Relaxed surfaces of YIrO5 (C2/c)

Miller indices refer to the conventional cell with roughly a = 9.0 Å, b = 6.5 Å, c = 7.5 Å, beta = 114.3°. A slab's termination, or an adsorbate's site, needn't be the most stable one. Unless it was free, the lattice is the bulk crystal's, which may come from another functional.

A (310) slab (14 Ir, 70 O and 14 Y atoms), relaxed in r2SCAN:
98
Lattice="7.3693 0 0 -1.8321 10.5222 0 0 0 33.6742" pbc="T T F"
O -1.045 6.652 7.72
O 1.19 6.461 7.928
O 2.418 8.893 8.413
O 5.175 8.974 8.457
O 3.79 6.721 9.136
Ir 5.694 7.376 9.172
Ir 1.794 7.457 9.248
O 0.073 8.043 9.683
Y 3.848 9.723 10.048
O 5.963 5.75 10.137
O 2.059 1.16 10.223
O 5.003 1.322 10.256
O 1.739 6.06 10.507
Y 3.82 5.079 10.786
O 5.239 8.186 10.928
O 2.271 8.565 10.909
O 2.276 3.558 11.088
Y 0.193 4.484 11.066
O 0.001 2.192 11.29
O 5.4 3.649 11.452
Ir 1.948 1.66 11.855
Ir 5.601 1.816 11.882
O 4.034 10.367 12.211
O 3.695 1.246 12.443
O -0.232 10.467 12.608
O 4.057 5.939 12.766
O -0.209 5.527 12.917
Y 1.87 9.405 12.942
Y 5.531 8.903 13.102
O 1.473 2.597 13.296
O 0.245 8.021 13.508
O 5.807 2.114 13.606
O 3.431 8.148 13.884
O 1.894 5.65 14.361
Ir 3.691 6.312 14.484
Ir 0.004 6.362 14.488
O 5.582 7.02 14.544
O 3.976 4.45 14.905
O 1.938 10.19 15.208
O 5.51 10.16 15.214
Y 1.849 3.534 15.387
O -0.266 4.651 15.355
Y 5.539 3.063 15.688
O 0.488 7.113 16
O 0.305 2.115 16.062
O 3.414 2.107 16.056
O 3.568 6.753 16.186
O 5.564 0.975 16.649
Ir 0.041 0.349 16.837
Ir 3.725 0.349 16.837
O 0.055 10.245 17.025
O 2.051 4.467 17.488
O 2.204 9.112 17.618
O 5.313 9.105 17.612
O 5.131 4.107 17.674
Y 0.079 8.157 17.986
O 5.885 6.568 18.319
Y 3.77 7.686 18.288
O 3.681 1.03 18.466
O 0.109 1.059 18.46
O 1.643 6.77 18.769
O 0.036 4.199 19.13
Ir 1.928 4.908 19.19
Ir 5.614 4.858 19.186
O 3.724 5.569 19.313
O 2.187 3.071 19.79
O -0.188 9.105 20.068
O 5.374 3.198 20.166
O 4.145 8.622 20.378
Y 0.088 2.317 20.572
Y 3.749 1.815 20.732
O 5.828 5.692 20.757
O 1.562 5.28 20.908
O 5.851 0.753 21.066
O 1.924 9.973 21.231
O 1.585 0.852 21.463
Ir 0.018 9.404 21.792
Ir 3.671 9.56 21.819
O 0.219 7.57 22.222
O 5.618 9.028 22.384
Y 5.426 6.735 22.608
O 3.343 7.662 22.586
O 0.38 3.033 22.746
O 3.347 2.655 22.765
Y 1.799 6.14 22.888
O 3.88 5.159 23.168
O 0.616 9.898 23.419
O -0.344 5.469 23.537
O 3.56 10.059 23.451
Y 1.771 1.497 23.626
O 5.546 3.176 23.991
Ir 3.825 3.763 24.426
Ir -0.076 3.844 24.502
O 1.829 4.498 24.538
O 0.444 2.246 25.217
O 3.201 2.327 25.261
O 4.429 4.758 25.746
O -0.706 4.568 25.954

A (110) slab (6 Ir, 30 O and 6 Y atoms), relaxed in r2SCAN with the first 18 atoms held:
42
Lattice="5.5151 0 0 2.4481 6.9508 0 0 0 30.2559" pbc="T T F"
O 1.849 3.577 12.332
O 2.716 6.578 12.474
O 5.245 5.951 12.716
O 4.156 2.428 12.896
O 1.8 1.341 13.394
Ir 2.794 2.944 13.905
Ir 4.018 6.419 13.905
O 3.789 4.547 14.415
O 1.433 3.46 14.913
O 2.792 6.888 15.093
O 5.321 6.261 15.335
O 3.74 2.311 15.477
Y 5.149 4.068 16.232
Y 4.232 0.484 16.643
O 5.641 2.241 17.398
O 6.508 5.242 17.54
O 3.522 4.615 17.782
O 2.433 1.092 17.962
O 3.576 0.799 7.505
O 4.819 4.082 7.456
Ir 3.11 0.916 9.134
O 3.075 2.858 9.138
Ir 4.35 4.313 9.067
O 5.518 5.884 9.364
O 2.949 5.279 9.59
O 1.463 1.075 9.787
O 5.397 3.666 10.432
O 4.301 0.742 10.502
Y 6.889 5.392 11.214
Y 5.958 1.818 11.676
O 0.046 0.025 18.452
Ir 1.063 1.62 18.967
Ir 2.283 5.106 18.969
O 2.068 3.219 19.516
O 5.18 2.175 19.948
O 6.522 5.544 20.153
O 3.559 5.168 20.312
O 1.851 0.913 20.536
Y 3.528 2.633 21.335
Y 5.03 6.115 21.705
O 3.685 0.831 22.423
O 4.46 4.19 22.469

A (31-4) slab (12 Ir, 60 O and 12 Y atoms), relaxed in r2SCAN:
84
Lattice="10.6805 0 0 3.4011 10.5071 0 0 0 25.5597" pbc="T T F"
O 11.502 2.732 7.187
O 12.984 7.373 7.493
O 10.686 8.329 7.96
O 12.461 10.402 8.297
O 10.288 5.16 8.443
O 5.893 5.814 8.406
O 5.561 0.717 8.615
Ir 11.021 3.53 8.594
Ir 12.406 8.693 8.577
O 9.308 2.808 8.742
O 1.998 4.428 8.956
Y 3.598 6.167 8.99
Y 7.658 1.574 9.444
O 3.461 8.388 9.404
O 6.533 9.885 9.507
Y 9.694 7.017 9.552
O 6.929 3.592 9.875
O 4.467 4.391 9.963
O 8.818 8.965 10.035
Ir 4.673 0.13 10.051
Ir 6.199 5.206 10.093
O 11.401 2.767 10.247
O 11.671 8.107 10.152
O 3.784 1.689 10.379
O 7.939 6.009 10.371
O 5.291 6.725 10.696
Y 2.777 3.526 11.045
O 2.39 6.057 11.006
O 6.091 0.682 11.146
Y 4.943 8.888 11.109
O 8.705 1.159 11.197
O 0.541 0.422 11.319
O 10.487 6.414 11.584
Ir 10.437 1.89 11.92
O 7.01 9.977 11.869
Ir 12.208 7.305 12.028
O 9.636 3.469 12.075
O 6.501 4.889 12.105
O 3.229 8.153 12.373
O 11.362 8.771 12.543
Y 8.71 5.535 12.584
O 1.436 2.525 12.676
O 4.047 3.494 12.884
Y 7.454 0.483 12.976
O 8.203 7.754 13.017
O 5.655 8.372 13.187
O 9.663 1.129 13.455
O 6.528 2.549 13.485
Ir 7.356 9.221 13.531
Ir 5.727 4.128 13.64
O 12.555 6.548 13.691
O 9.077 10.111 13.976
O 4.943 5.596 14.241
O 7.459 4.859 14.363
O 10.072 5.336 14.414
Y 2.706 2.492 14.515
Y 3.941 7.638 14.451
O 6.494 10.468 14.554
O 3.593 9.801 14.863
O 8.225 0.009 15.189
O 1.699 4.329 15.181
O 4.762 3.251 15.313
O 7.894 8.418 15.408
Ir 9.964 0.812 15.467
Ir 11.491 5.888 15.509
O 10.747 7.56 15.525
O 1.016 1.627 15.597
O 9.234 2.426 15.685
Y 9.871 9.509 16.008
Y 8.506 4.445 16.116
O 2.352 6.64 16.053
O 5.423 8.137 16.156
O 3.485 1.591 16.604
Y 5.286 10.358 16.57
O 6.855 3.21 16.818
O 10.603 5.301 16.945
Ir 5.142 2.489 16.965
Ir 7.159 7.833 16.983
O 5.876 0.858 17.117
O 10.271 0.205 17.153
O 7.104 6.123 17.262
O 8.879 8.196 17.6
O 6.581 9.153 18.066
O 4.662 3.286 18.373

A (010) slab (8 Ir, 40 O and 8 Y atoms), relaxed in r2SCAN:
56
Lattice="7.3693 0 0 -3.6643 8.1493 0 0 0 27.6343" pbc="T T F"
O 3.777 0.083 7.528
O 3.613 8.066 7.528
Y 1.842 0 8.345
O 1.615 2.504 8.48
O -1.594 5.646 8.48
Y 5.527 0 8.72
O 3.695 4.075 8.677
O 5.689 2.418 8.789
O 1.701 5.731 8.789
Ir 1.869 4.047 9.258
Ir 5.52 4.102 9.258
O 0.01 4.075 9.933
O 3.303 0.153 10.109
O -3.283 7.996 10.109
O 2.174 3.899 11.05
O 5.216 4.25 11.05
O 5.527 0 11.204
Ir 3.694 0.027 11.923
Ir 3.696 8.122 11.923
O -0.022 1.744 11.994
O 0.042 6.405 11.994
O 3.77 1.781 12.214
O 3.62 6.369 12.214
Y 0.01 4.075 12.252
O 1.842 0 12.581
Y 3.695 4.075 12.783
O -1.591 4.002 13.678
O 1.611 4.147 13.678
O 7.128 0.073 13.956
O 0.262 8.077 13.956
Y 1.842 0 14.851
O 3.695 4.075 15.054
Y 5.527 0 15.382
O 1.767 2.294 15.421
O -1.747 5.855 15.421
O 5.559 2.331 15.64
O 1.831 5.819 15.64
Ir 1.843 4.048 15.711
Ir -1.823 4.102 15.711
O 0.01 4.075 16.43
O 3.363 0.176 16.584
O -3.343 7.974 16.584
O 2.234 3.921 17.526
O 5.156 4.228 17.526
O 5.527 0 17.701
Ir 3.668 0.028 18.376
Ir -3.648 8.122 18.376
O -0.151 1.657 18.845
O 0.172 6.493 18.845
Y 0.01 4.075 18.914
O 1.842 0 18.957
O 3.923 1.571 19.154
O 3.467 6.578 19.154
Y 3.695 4.075 19.289
O 1.76 3.991 20.106
O -1.74 4.158 20.106

A (110) slab (6 Ir, 30 O and 6 Y atoms), relaxed in r2SCAN with the first 18 atoms held:
42
Lattice="5.5151 0 0 2.4481 6.9508 0 0 0 30.908" pbc="T T F"
O 7.186 4.982 11.961
Y 3.08 6.739 12.716
Y 2.163 3.156 13.126
O 3.572 4.913 13.881
O 1.99 0.963 14.023
O 4.52 0.336 14.265
O 5.879 3.764 14.446
O 3.523 2.676 14.944
Ir 3.293 0.804 15.454
Ir 4.517 4.28 15.454
O 5.511 5.883 15.964
O 3.156 4.796 16.462
O 2.067 1.273 16.643
O 4.596 0.645 16.885
O 5.463 3.646 17.027
Y 6.872 5.403 17.782
Y 5.955 1.82 18.192
O 1.849 3.577 18.947
O 5.767 6.403 8.752
O 5.622 1.585 9.046
O 3.307 2.76 9.584
Y 2.049 0.903 9.696
O 5.901 3.994 9.841
O 2.581 6.056 9.88
Ir 6.425 5.661 10.333
Ir 4.856 2.405 10.485
O 4.069 0.739 11.113
O 4.821 6.031 11.199
O 1.07 1.756 11.514
O 4.407 3.133 12.058
O 4.628 5.426 18.85
O 2.45 6.803 19.394
O 4.213 2.528 19.709
O 2.518 0.869 19.795
Ir 4.178 6.154 20.423
Ir 2.609 2.898 20.575
O 0.939 2.503 21.028
O 3.133 4.565 21.067
Y 4.538 0.705 21.212
O 5.728 5.799 21.324
O 0.965 0.023 21.862
O 3.267 2.156 22.156

A (110) slab (8 Ir, 40 O and 8 Y atoms), relaxed in r2SCAN with the first 18 atoms held:
56
Lattice="5.5151 0 0 2.4481 6.9508 0 0 0 35.974" pbc="T T F"
O 3.523 2.676 14.944
Ir 3.293 0.804 15.454
Ir 4.517 4.28 15.454
O 5.511 5.883 15.964
O 3.156 4.796 16.462
O 2.067 1.273 16.643
O 4.596 0.645 16.885
O 5.463 3.646 17.027
Y 6.872 5.403 17.782
Y 5.955 1.82 18.192
O 1.849 3.577 18.947
O 2.716 6.578 19.089
O 5.245 5.951 19.331
O 4.156 2.428 19.512
O 1.8 1.341 20.01
Ir 2.794 2.944 20.52
Ir 4.018 6.419 20.52
O 3.789 4.547 21.03
O 5.783 6.38 8.817
O 5.614 1.563 9.067
O 3.317 2.752 9.586
Y 2.044 0.901 9.718
O 5.909 3.988 9.942
O 2.581 6.046 10.005
Ir 6.411 5.669 10.426
Ir 4.859 2.405 10.508
O 4.038 0.751 11.147
O 4.788 6.044 11.241
O 1.051 1.768 11.523
O 4.362 3.125 12.08
O 7.101 5.053 12.117
Y 3.08 6.714 12.743
Y 2.198 3.137 13.129
O 3.545 4.931 13.913
O 1.969 0.978 14.005
O 4.516 0.345 14.256
O 5.879 3.75 14.443
O 1.432 3.474 21.531
O 2.795 6.878 21.718
O 5.343 6.245 21.969
O 3.767 2.292 22.061
Y 5.113 4.086 22.845
Y 4.232 0.51 23.231
O 5.726 2.171 23.857
O 2.95 4.098 23.894
O 6.261 5.455 24.451
O 2.523 1.179 24.733
O 3.274 6.472 24.827
Ir 0.901 1.554 25.548
Ir 2.453 4.818 25.466
O 4.731 1.177 25.969
O 1.402 3.236 26.032
Y 5.268 6.322 26.256
O 3.995 4.471 26.388
O 7.213 5.66 26.907
O 1.528 0.843 27.157
